Relaxed structures: Si0.6875Ge0.3125/Si0.34375Ge0.65625 on Si(001)

Each layer is strained to the substrate's lattice, and an alloy is one quasirandom cell.

A superlattice of the two layers (Ge49Si47), relaxed in r2SCAN:
96
Lattice="7.682 0 0 0 7.682 0 0 0 33.6167" pbc="T T T"
Si -0.001 0.018 0.677
Si 0.028 3.822 0.685
Si 3.809 3.854 0.707
Ge 3.841 7.668 0.725
Si 5.802 0.003 2.063
Ge 5.763 3.836 2.053
Si 1.914 3.861 2.076
Si 1.878 7.661 2.074
Si 1.883 5.767 3.446
Ge 1.915 1.914 3.468
Ge 5.766 1.89 3.494
Ge 5.8 5.789 3.47
Ge 3.81 5.804 4.848
Si 0.005 1.934 4.883
Si 3.835 1.882 4.876
Si 0.03 5.747 4.869
Si 0.005 3.843 6.22
Ge 3.837 3.822 6.233
Si 3.834 0.02 6.287
Ge 0.007 7.68 6.27
Si 1.941 0.004 7.661
Si 5.741 0.001 7.657
Ge 1.888 3.838 7.657
Ge 5.795 3.842 7.651
Si 1.914 1.894 9.03
Si 5.767 1.898 9.036
Si 1.917 5.789 9.027
Si 5.765 5.785 9.032
Si 0.008 1.902 10.391
Si 3.833 1.935 10.371
Si 3.837 5.748 10.368
Si 0.004 5.781 10.389
Si 0.028 3.84 11.715
Si 3.811 3.843 11.726
Si 0.007 0.002 11.771
Ge 3.835 7.68 11.768
Si 5.787 0.006 13.127
Ge 5.765 3.835 13.083
Si 1.915 3.859 13.105
Si 1.895 7.665 13.157
Ge 1.918 1.936 14.529
Ge 5.765 1.905 14.545
Si 1.895 5.746 14.497
Ge 5.79 5.777 14.513
Si 0.003 1.934 15.935
Si 3.84 1.927 15.933
Si 0.028 5.748 15.899
Ge 3.814 5.758 15.905
Ge 3.833 0.024 17.335
Ge 7.665 3.852 17.331
Ge 0.01 7.672 17.284
Ge 3.863 3.82 17.355
Ge 1.915 3.855 18.786
Si 5.772 3.862 18.764
Ge 1.903 7.667 18.77
Ge 5.78 7.662 18.758
Si 5.77 5.737 20.143
Ge 1.882 1.911 20.219
Ge 5.802 1.949 20.178
Si 1.916 5.77 20.17
Ge 3.848 5.785 21.541
Ge 3.851 1.896 21.608
Si 7.673 1.924 21.643
Ge 7.678 5.758 21.568
Si 7.654 0.003 22.979
Si 0.022 3.837 22.985
Ge 3.817 3.859 23.002
Si 3.871 7.662 22.994
Si 1.891 3.87 24.386
Ge 5.792 3.869 24.389
Ge 1.919 7.653 24.361
Si 5.765 7.651 24.363
Ge 1.917 1.946 25.778
Ge 5.764 1.886 25.772
Si 1.912 5.739 25.775
Si 5.768 5.79 25.771
Ge 3.844 1.925 27.225
Ge 7.677 1.917 27.23
Ge 3.844 5.757 27.165
Ge 7.677 5.765 27.171
Ge 0.002 7.664 28.649
Ge 3.837 7.667 28.644
Ge 3.875 3.857 28.665
Ge 7.647 3.86 28.652
Ge 1.912 3.871 30.078
Si 5.769 3.868 30.093
Ge 1.919 7.65 30.096
Ge 5.761 7.655 30.099
Ge 1.892 1.923 31.508
Ge 5.788 1.953 31.505
Si 5.765 5.732 31.488
Si 1.915 5.756 31.502
Si 0.004 1.925 32.937
Ge 3.834 1.946 32.931
Ge 3.84 5.733 32.882
Ge 7.681 5.755 32.902
